Relaxed surfaces of GeCaCl6 (P312)

Miller indices refer to the conventional cell with roughly a = 6.7 Å, c = 6.0 Å. A slab's termination, or an adsorbate's site, needn't be the most stable one. Unless it was free, the lattice is the bulk crystal's, which may come from another functional.

A (0001) slab (3 Ca, 18 Cl and 3 Ge atoms), relaxed in r2SCAN+rVV10:
24
Lattice="6.5343 0 0 -3.2671 5.6588 0 0 0 29.9428" pbc="T T F"
Cl 4.663 0.017 7.642
Cl 0.951 1.612 7.642
Cl 4.188 4.029 7.642
Ge 0 0 8.998
Ca 0 3.773 8.991
Cl 1.876 0.016 10.351
Cl 5.583 1.616 10.351
Cl 2.343 4.026 10.351
Cl 4.658 0.019 13.618
Cl 0.954 1.615 13.618
Cl 4.189 4.025 13.618
Ge 0 0 14.971
Ca 0 3.773 14.971
Cl 1.876 0.019 16.324
Cl 5.58 1.615 16.324
Cl 2.345 4.025 16.324
Cl 4.659 0.016 19.592
Cl 0.952 1.616 19.592
Cl 4.191 4.026 19.592
Ge 0 0 20.945
Ca 0 3.773 20.952
Cl 1.871 0.017 22.301
Cl 5.584 1.612 22.301
Cl 2.346 4.029 22.301

A (0001) slab (4 Ca, 24 Cl and 4 Ge atoms), relaxed in r2SCAN+rVV10 with the first 10 atoms held:
32
Lattice="6.5343 0 0 -3.2671 5.6588 0 0 0 36.0401" pbc="T T F"
Ge 0 0 14.971
Ca 0 3.773 14.971
Cl 1.882 0.016 16.336
Cl 5.579 1.622 16.336
Cl 2.34 4.021 16.336
Cl 4.652 0.016 19.705
Cl 0.955 1.622 19.705
Cl 4.194 4.021 19.705
Ge 0 0 21.069
Ca 0 3.773 21.069
Cl 4.663 0.017 7.642
Cl 0.951 1.612 7.642
Cl 4.188 4.029 7.642
Ge 0 0 8.998
Ca 0 3.773 8.991
Cl 1.876 0.016 10.351
Cl 5.583 1.616 10.351
Cl 2.343 4.026 10.351
Cl 4.658 0.019 13.618
Cl 0.954 1.615 13.618
Cl 4.189 4.025 13.618
Cl 1.876 0.019 22.422
Cl 5.58 1.615 22.422
Cl 2.345 4.025 22.422
Cl 4.659 0.016 25.689
Cl 0.952 1.616 25.689
Cl 4.191 4.026 25.689
Ge 0 0 27.042
Ca 0 3.773 27.049
Cl 1.871 0.017 28.398
Cl 5.584 1.612 28.398
Cl 2.346 4.029 28.398
